Relaxed structures: Fm-3m Pt(100) on Fm-3m VN(100)

1 cell of Pt(100) on 1 of VN(100), with [01-1] along [011]; the film is strained by +4.2% and +4.2% in the plane and −7.2% along its normal. The learned potential PET-MAD placed the film on the substrate, for up to three pairs of terminations. DFT then relaxed up to 6 Å on each side of the interface, with the rest of the substrate held and the rest of the film rigid, and the same atoms of each slab alone.

The interface (6 N, 6 Pt and 6 V atoms), relaxed in r2SCAN+rVV10:
18
Lattice="2.8987 0 0 0 2.8987 0 0 0 34.56" pbc="T T F"
N 0.005 0.003 6.523
V 1.45 1.45 6.772
V 0.002 2.895 8.573
N 1.453 1.447 8.684
N 0 0 10.719
V 1.449 1.449 10.719
N 1.453 1.442 12.753
V 0.008 2.892 12.757
V 1.442 1.449 14.782
N 2.896 2.898 14.829
V 0 2.893 16.791
N 1.45 1.446 16.893
Pt 1.44 1.454 18.935
Pt 2.892 2.895 20.85
Pt 1.443 1.444 22.671
Pt 2.892 2.894 24.485
Pt 1.446 1.444 26.313
Pt 2.897 2.895 28.09

The slab of Fm-3m VN(100) alone (6 N and 6 V atoms), relaxed in r2SCAN+rVV10:
12
Lattice="2.8987 0 0 0 2.8987 0 0 0 24" pbc="T T F"
N 0.005 0.003 6.789
V 1.45 1.45 7.037
V 0.002 2.895 8.839
N 1.453 1.447 8.95
N 0 0 10.985
V 1.449 1.449 10.985
V 0.011 2.895 12.954
N 1.457 1.444 13.062
N 0.006 2.894 15.094
V 1.454 1.444 15.194
V 0.011 2.895 17.021
N 1.459 1.442 17.282

The strained slab of Fm-3m Pt(100) alone (6 Pt atoms), relaxed in r2SCAN+rVV10:
6
Lattice="2.8987 0 0 0 2.8987 0 0 0 22.4" pbc="T T F"
Pt 1.41 1.136 6.68
Pt 2.859 2.585 8.467
Pt 1.408 1.136 10.287
Pt 2.857 2.585 12.116
Pt 1.411 1.135 13.944
Pt 2.862 2.586 15.722
